Relaxed structures: I-42d SiO2(100) on P-4m2 AlInAs2(100) [zincblende (110)]

2 cells of SiO2(100) on 3 of AlInAs2(100), with [001] along [011]; the film is strained by +4.1% and −1.3% in the plane and +1.1% along its normal. The learned potential PET-MAD placed the film on the substrate, for up to three pairs of terminations. DFT then relaxed up to 6 Å on each side of the interface, with the rest of the substrate held and the rest of the film rigid, and the same atoms of each slab alone.

The interface (18 Al, 36 As, 18 In, 64 O and 32 Si atoms), relaxed in r2SCAN+rVV10:
168
Lattice="4.1398 5.8982 0 -8.2796 5.8982 0 0 0 57.6" pbc="T T F"
As -2.072 4.077 7.008
As 2.068 4.076 7.008
As -2.072 9.975 7.008
In -4.142 5.458 7.662
In -0.002 5.458 7.662
In -4.142 11.356 7.662
Al -2.068 2.947 9.189
Al -6.208 8.846 9.189
Al -2.068 8.846 9.189
As 0.001 1.599 9.254
As -4.139 7.498 9.254
As 0.001 7.498 9.254
As -2.066 4.267 11.311
As 2.074 4.267 11.311
In -4.136 5.884 11.35
In 0.004 5.884 11.35
As -2.066 10.165 11.311
In -4.136 11.782 11.35
As 0 1.601 13.395
Al -2.07 2.949 13.395
Al 2.07 2.949 13.395
As -4.14 7.499 13.395
As 0 7.499 13.395
Al -2.07 8.847 13.395
In 0 0 15.465
As -2.07 4.297 15.465
As 2.07 4.297 15.465
In -4.14 5.898 15.465
In 0 5.898 15.465
As -2.07 10.195 15.465
As 0 1.601 17.535
Al -2.07 2.949 17.535
Al 2.07 2.949 17.535
As -4.14 7.499 17.535
As 0 7.499 17.535
Al -2.07 8.847 17.535
In 0 0 19.605
As -2.07 4.297 19.605
As 2.07 4.297 19.605
In -4.14 5.898 19.605
In 0 5.898 19.605
As -2.07 10.195 19.605
As 0 1.601 21.675
Al -2.07 2.949 21.675
Al 2.07 2.949 21.675
As -4.14 7.499 21.675
As 0 7.499 21.675
Al -2.07 8.847 21.675
In 0 0 23.745
As -2.07 4.297 23.745
As 2.07 4.297 23.745
In -4.14 5.898 23.745
In 0 5.898 23.745
As -2.07 10.195 23.745
Al -1.987 2.957 25.776
Al 2.036 2.962 25.833
As -4.193 7.463 25.806
Al -2.123 8.803 25.773
As 0 1.545 25.854
As 0.05 7.552 25.873
As -1.862 4.454 27.692
In -4.161 5.684 27.738
As -2.254 10.206 27.765
As 1.974 4.172 28.005
In 3.96 5.882 27.97
In 0.134 6.14 28.122
Al -2.368 8.578 29.571
Al -5.859 8.357 29.85
Al -1.471 3.566 29.915
As 0.168 8.426 29.893
As -3.99 6.789 29.997
As -0.009 1.541 30.157
O -0.683 4.824 30.856
O -5.215 9.38 31.088
O -2.471 9.066 31.467
O 1.653 5.97 31.737
Si 0.075 5.617 32.041
Si 3.222 6.299 32.048
Si -0.888 8.481 31.97
Si -4.023 9.413 32.135
O -0.805 6.949 32.513
O -4.073 10.979 32.585
O -4.702 3.663 33.121
O -0.872 1.435 33.303
O -4.146 8.336 33.322
O 0.137 4.692 33.368
O -2.382 4.411 34.025
O -6.613 7.554 34.004
Si -3.963 4.442 34.342
Si -5.04 7.506 34.392
O -4.521 5.965 34.468
Si 0.141 1.647 34.556
Si -0.87 4.417 34.592
O -0.361 3.026 35.249
O 0.02 0.497 35.683
O -4.179 3.6 35.702
O -0.788 5.561 35.721
O -4.899 8.318 35.777
O 1.698 5.989 36.474
O -2.444 8.938 36.474
Si 0.154 6 36.948
Si 3.245 5.973 36.947
Si -3.986 8.949 36.948
Si -0.895 8.922 36.947
O -0.374 7.46 37.406
O -4.514 10.409 37.406
O -0.773 1.095 38.189
O -4.913 4.044 38.189
O 0.034 4.98 38.19
O -4.106 7.929 38.19
O -2.441 4.517 38.935
O -6.581 7.466 38.935
Si 0.154 1.577 39.416
Si -3.986 4.526 39.416
Si -0.895 4.498 39.416
Si -5.035 7.448 39.416
O -0.374 3.037 39.875
O -4.514 5.986 39.875
O 0.034 0.557 40.659
O -4.106 3.506 40.659
O -0.773 5.519 40.657
O -4.913 8.468 40.657
O 1.699 5.991 41.403
O -2.441 8.94 41.403
Si 0.154 6 41.885
Si 3.245 5.973 41.884
Si -3.986 8.949 41.885
Si -0.895 8.922 41.884
O -0.374 7.46 42.344
O -4.514 10.409 42.344
O -0.773 1.095 43.126
O -4.913 4.044 43.126
O 0.034 4.98 43.127
O -4.106 7.929 43.127
O -2.441 4.517 43.872
O -6.581 7.466 43.872
Si 0.154 1.577 44.354
Si -3.986 4.526 44.354
Si -0.895 4.498 44.353
Si -5.035 7.448 44.353
O -0.374 3.037 44.812
O -4.514 5.986 44.812
O 0.028 0.557 45.598
O -4.112 3.506 45.598
O -0.769 5.497 45.621
O -4.909 8.446 45.621
O 1.696 6.041 46.397
O -2.444 8.99 46.397
Si 0.147 6.05 46.82
Si -3.993 8.999 46.82
Si 3.252 6.024 46.855
Si -0.888 8.973 46.855
O -0.409 7.482 47.289
O -4.549 10.431 47.289
O -0.713 1.182 48.051
O -4.853 4.131 48.051
O 0.038 4.984 48.08
O -4.102 7.933 48.08
Si -0.957 4.115 48.941
O -2.443 4.577 48.901
Si -5.097 7.064 48.941
O -6.583 7.526 48.901
Si 0.096 1.352 49.488
Si -4.043 4.301 49.488
O -0.349 2.969 49.805
O -4.489 5.918 49.805
O 0.004 0.317 50.587
O -4.136 3.266 50.587

The strained slab of I-42d SiO2(100) alone (64 O and 32 Si atoms), relaxed in r2SCAN+rVV10:
96
Lattice="4.1398 5.8982 0 -8.2796 5.8982 0 0 0 33.6" pbc="T T F"
O -1.033 5.359 6.994
O -5.181 8.264 7.016
O 1.659 5.884 7.615
O -2.475 8.822 7.617
Si -0.002 5.851 7.987
Si -4.139 8.785 7.987
Si 2.985 5.757 8.419
Si -1.16 8.7 8.434
O -4.33 10.441 8.432
O -0.181 7.494 8.479
O -0.739 1.056 9.358
O -4.884 4.007 9.363
O 0.13 5.123 9.478
O -4.006 8.085 9.493
O -2.4 4.475 10.145
O -6.539 7.428 10.144
Si 0.205 1.57 10.605
Si -3.936 4.522 10.606
Si -0.842 4.519 10.596
Si -4.983 7.471 10.601
O -0.327 3.033 11.004
O -4.459 5.987 11.007
O 0.009 0.557 11.847
O -4.134 3.508 11.846
O -0.784 5.476 11.901
O -4.931 8.424 11.909
O 1.701 5.988 12.622
O -2.439 8.935 12.622
Si 0.156 5.997 13.098
Si 3.246 5.97 13.097
Si -3.984 8.946 13.098
Si -0.893 8.919 13.097
O -0.372 7.457 13.556
O -4.512 10.406 13.556
O -0.771 1.092 14.339
O -4.911 4.041 14.339
O 0.036 4.977 14.34
O -4.104 7.926 14.34
O -2.439 4.513 15.085
O -6.579 7.463 15.085
Si 0.156 1.573 15.566
Si -3.984 4.522 15.566
Si -0.893 4.495 15.566
Si -5.033 7.444 15.566
O -0.372 3.033 16.025
O -4.512 5.982 16.025
O 0.036 0.553 16.809
O -4.104 3.502 16.809
O -0.771 5.515 16.808
O -4.911 8.465 16.808
O 1.701 5.988 17.553
O -2.439 8.937 17.553
Si 0.156 5.997 18.035
Si 3.246 5.97 18.035
Si -3.984 8.946 18.035
Si -0.893 8.919 18.035
O -0.372 7.457 18.494
O -4.512 10.406 18.494
O -0.771 1.092 19.276
O -4.911 4.041 19.276
O 0.036 4.977 19.277
O -4.104 7.926 19.277
O -2.439 4.513 20.022
O -6.579 7.463 20.022
Si 0.156 1.573 20.504
Si -3.984 4.522 20.504
Si -0.893 4.495 20.503
Si -5.033 7.444 20.503
O -0.372 3.033 20.962
O -4.512 5.982 20.962
O 0.03 0.554 21.748
O -4.11 3.503 21.748
O -0.767 5.494 21.771
O -4.907 8.443 21.771
O 1.698 6.037 22.547
O -2.442 8.986 22.547
Si 0.149 6.046 22.97
Si 3.254 6.02 23.005
Si -3.991 8.995 22.97
Si -0.886 8.969 23.005
O -0.408 7.478 23.439
O -4.547 10.428 23.439
O -0.711 1.178 24.201
O -4.851 4.127 24.201
O 0.039 4.98 24.23
O -4.1 7.929 24.23
Si -0.956 4.112 25.091
O -2.441 4.574 25.051
Si -5.096 7.061 25.091
O -6.581 7.523 25.051
Si 0.098 1.349 25.638
Si -4.042 4.298 25.638
O -0.347 2.966 25.955
O -4.487 5.915 25.955
O 0.005 0.313 26.737
O -4.134 3.263 26.737

The interface (18 Al, 36 As, 18 In, 64 O and 32 Si atoms), relaxed in r2SCAN+rVV10:
168
Lattice="4.1398 5.8982 0 -8.2796 5.8982 0 0 0 57.6" pbc="T T F"
As -0.004 1.471 6.874
As -4.144 7.369 6.874
As -0.004 7.369 6.874
Al -2.074 2.555 7.617
Al -6.213 8.454 7.617
Al -2.074 8.454 7.617
In 0.002 0.035 9.105
In -4.138 5.933 9.105
In 0.002 5.933 9.105
As -2.07 4.321 9.284
As 2.07 4.321 9.284
As -2.069 10.219 9.284
As 0 1.577 11.271
Al -2.07 2.933 11.326
As -4.14 7.475 11.271
As 0 7.475 11.271
Al -6.21 8.831 11.326
Al -2.07 8.831 11.326
In 0 0 13.369
As -2.07 4.297 13.369
As 2.07 4.297 13.369
In -4.14 5.898 13.369
In 0 5.898 13.369
As -2.07 10.195 13.369
As 0 1.601 15.439
Al -2.07 2.949 15.439
Al 2.07 2.949 15.439
As -4.14 7.499 15.439
As 0 7.499 15.439
Al -2.07 8.847 15.439
In 0 0 17.509
As -2.07 4.297 17.509
As 2.07 4.297 17.509
In -4.14 5.898 17.509
In 0 5.898 17.509
As -2.07 10.195 17.509
As 0 1.601 19.579
Al -2.07 2.949 19.579
Al 2.07 2.949 19.579
As -4.14 7.499 19.579
As 0 7.499 19.579
Al -2.07 8.847 19.579
In 0 0 21.649
As -2.07 4.297 21.649
As 2.07 4.297 21.649
In -4.14 5.898 21.649
In 0 5.898 21.649
As -2.07 10.195 21.649
As 0 1.601 23.719
Al -2.07 2.949 23.719
Al 2.07 2.949 23.719
As -4.14 7.499 23.719
As 0 7.499 23.719
Al -2.07 8.847 23.719
As -2.098 4.319 25.735
As 2.117 4.312 25.83
In -8.234 5.939 25.816
In -4.202 5.924 25.794
In 0.021 5.854 25.78
As -2.089 10.173 25.776
Al -2.054 2.806 27.663
As -0.036 7.472 27.829
Al -2.104 8.809 27.833
As 0.097 1.635 27.918
As -4.218 7.512 27.888
Al 2.07 3.116 28.014
As -1.986 4.362 29.502
In -4.38 5.521 29.584
In -7.808 5.776 29.836
As 2.105 4.862 30.007
As -2.069 9.661 30.081
In -0.24 6.369 30.2
O -6.198 6.857 30.816
O -2.103 3.162 30.913
O -3.733 6.603 31.624
O 0.296 3.456 32.008
Si 1.849 3.888 32.113
Si -2.117 6.546 32.128
Si -5.29 7.034 32.113
Si -1.294 3.575 32.261
O -5.409 8.596 32.576
O -1.806 5.051 32.75
O 1.929 5.002 33.295
O -5.646 6.049 33.347
O -2.173 7.631 33.328
O -1.527 2.504 33.425
O 0.179 8.328 34.179
O -3.972 11.416 34.155
Si -6.543 5.426 34.534
Si 2.769 5.373 34.63
Si -1.382 8.306 34.558
Si -2.455 2.277 34.712
O -1.959 9.791 34.814
O 2.101 6.713 35.263
O 2.679 4.263 35.802
O -2.23 3.384 35.857
O -6.362 6.312 35.865
O -1.49 7.364 35.86
O 0.23 3.873 36.615
O -3.91 6.806 36.617
Si -1.314 3.878 37.086
Si 1.777 3.85 37.085
Si -5.454 6.827 37.086
Si -2.363 6.8 37.085
O -1.842 5.338 37.544
O -5.982 8.287 37.544
O -1.434 2.858 38.328
O 1.899 4.871 38.327
O -5.574 5.807 38.328
O -2.241 7.82 38.327
O 0.231 8.292 39.072
O -3.909 11.242 39.072
Si -2.363 2.376 39.554
Si -6.503 5.325 39.554
Si 2.826 5.352 39.554
Si -1.314 8.301 39.554
O 2.298 6.812 40.013
O -1.842 9.761 40.013
O -2.241 3.396 40.795
O 2.706 4.332 40.797
O -6.381 6.345 40.795
O -1.434 7.281 40.797
O 0.231 3.869 41.541
O -3.909 6.818 41.541
Si -1.314 3.878 42.023
Si 1.777 3.85 42.022
Si -5.454 6.827 42.023
Si -2.363 6.8 42.022
O -1.842 5.338 42.481
O -5.982 8.287 42.481
O -1.434 2.858 43.265
O 1.899 4.871 43.264
O -5.574 5.807 43.265
O -2.241 7.82 43.264
O 0.231 8.292 44.01
O -3.909 11.242 44.01
Si -2.363 2.376 44.491
Si -6.503 5.325 44.491
Si 2.826 5.352 44.491
Si -1.314 8.301 44.491
O 2.298 6.812 44.95
O -1.842 9.761 44.95
O 2.7 4.333 45.735
O -1.44 7.282 45.735
O -2.237 3.374 45.758
O -6.377 6.324 45.758
O 0.228 3.918 46.534
O -3.911 6.867 46.534
Si -1.321 3.927 46.958
Si 1.784 3.901 46.993
Si -5.46 6.876 46.958
Si -2.356 6.85 46.993
O -1.877 5.359 47.427
O -6.017 8.308 47.427
O -1.43 2.861 48.218
O 1.959 4.957 48.189
O -5.57 5.81 48.218
O -2.181 7.906 48.189
O 0.229 8.353 49.039
O -3.911 11.302 49.039
Si -2.425 1.993 49.079
Si -6.565 4.942 49.079
Si 2.768 5.127 49.626
Si -1.371 8.077 49.626
O 2.323 6.745 49.943
O -1.817 9.694 49.943
O 2.676 4.092 50.724
O -1.464 7.041 50.724
